Relaxed structures: Zn0.625Cd0.375Se/MgS0.875Se0.125 on Zn0.75Cd0.25Se(001)

Each layer is strained to the substrate's lattice, and an alloy is one quasirandom cell.

Bulk MgS0.875Se0.125, strained in its (001) plane (16 Mg, 14 S and 2 Se atoms), relaxed in r2SCAN+rVV10:
32
Lattice="8.1515 0 0 0 8.1515 0 0 0 11.1381" pbc="T T T"
Mg 0.06 4.075 0.636
Mg 0.002 0.003 0.696
Mg 4.018 4.017 0.696
Mg 4.075 0.059 0.756
S 2.024 0.007 2.108
S 6.128 0.006 2.106
S 2.023 4.069 2.108
Se 6.13 4.07 2.106
Mg 2.032 2.037 3.491
Mg 6.118 1.98 3.546
Mg 2.037 6.115 3.487
Mg 6.114 6.172 3.543
S 0.013 2.03 4.891
S 4.062 2.03 4.889
S 0.013 6.121 4.895
S 4.062 6.121 4.893
Mg 0.005 0.005 6.265
Mg 4.07 0 6.274
Mg 0 4.07 6.257
Mg 4.074 4.074 6.265
S 2.03 0.013 7.64
S 6.121 0.013 7.636
S 2.03 4.062 7.641
S 6.121 4.062 7.637
Mg 2.037 2.032 9.039
Mg 6.115 2.037 9.044
Mg 1.98 6.118 8.984
Mg 6.172 6.114 8.988
S 0.007 2.024 10.422
S 4.069 2.023 10.422
S 0.006 6.128 10.425
Se 4.07 6.129 10.425

A superlattice of the two layers (7 Cd, 24 Mg, 21 S, 27 Se and 17 Zn atoms), relaxed in r2SCAN:
96
Lattice="8.1515 0 0 0 8.1515 0 0 0 34.41" pbc="T T T"
Cd 4.094 4.078 0.735
Zn 8.148 4.084 0.713
Zn 0.009 8.144 0.724
Zn 4.072 8.149 0.711
Se 2.041 8.149 2.112
Se 6.118 8.149 2.126
Se 1.924 4.078 2.218
Se 6.241 4.078 2.256
Zn 2.007 2.003 3.539
Zn 2.008 6.149 3.545
Zn 6.16 1.995 3.585
Zn 6.158 6.156 3.589
Se 4.059 2.037 4.882
Se 4.059 6.114 4.887
Se 0.035 1.924 5.011
Se 0.033 6.227 5.014
Zn 0.051 0.001 6.546
Cd 0.058 4.075 6.545
Cd 3.995 0.001 6.558
Cd 3.99 4.074 6.555
Se 6.22 0 7.953
Se 6.103 4.075 8.096
Se 1.905 0 8.189
Se 2.021 4.076 8.331
Zn 1.986 1.996 9.672
Cd 6.161 1.988 9.668
Zn 1.986 6.156 9.672
Cd 6.161 6.163 9.667
Se 3.97 1.909 11.114
Se 3.97 6.243 11.114
Se 0.102 2.036 11.263
Se 0.102 6.116 11.263
Zn 4.036 0.001 12.645
Cd 4.047 4.076 12.602
Zn 0.032 0 12.658
Zn 0.047 4.076 12.661
Se 6.108 0 14.017
Se 2.038 0.001 14.087
Se 6.212 4.075 14.107
Se 1.953 4.076 14.189
Zn 2.023 2.005 15.517
Zn 6.134 2.015 15.47
Zn 2.025 6.147 15.514
Zn 6.135 6.136 15.469
Se 4.087 2.017 16.869
Se 8.145 2 16.911
Se 4.087 6.134 16.865
Se 8.147 6.153 16.908
Mg 0.059 4.077 18.394
Mg 4.02 4.077 18.377
Mg 4.084 8.15 18.449
Mg 8.147 8.15 18.495
S 2.046 4.079 19.841
Se 6.109 4.079 19.846
S 2.053 8.148 19.853
S 6.103 8.148 19.868
Mg 2.05 2.038 21.236
Mg 2.045 6.113 21.247
Mg 6.105 1.984 21.3
Mg 6.11 6.167 21.312
S 0.018 2.029 22.625
S 4.061 2.029 22.659
S 0.018 6.122 22.653
S 4.061 6.122 22.667
Mg 0.01 0.014 24.024
Mg 0.003 4.061 24.007
Mg 4.076 4.073 24.035
Mg 4.069 0.002 24.051
S 2.028 0.015 25.409
S 6.127 0.015 25.407
S 2.028 4.06 25.4
S 6.126 4.06 25.399
Mg 1.983 6.115 26.748
Mg 2.04 2.034 26.807
Mg 6.115 2.042 26.821
Mg 6.173 6.109 26.761
S 0.011 2.038 28.191
S 4.068 2.029 28.204
S 0.011 6.114 28.194
Se 4.069 6.122 28.208
Mg 0.007 0.004 29.583
Mg 4.015 4.013 29.641
Mg 0.062 4.073 29.574
Mg 4.074 0.062 29.682
S 2.003 0.013 31.014
S 6.153 0.012 31.004
S 2.019 4.064 31.064
Se 6.133 4.065 31.06
Mg 2.003 2.015 32.44
Mg 2.017 6.137 32.414
Mg 6.151 1.955 32.489
Mg 6.14 6.198 32.464
S 4.068 1.919 33.767
S 4.068 6.232 33.76
S 0.011 2.031 33.885
S 0.012 6.121 33.859
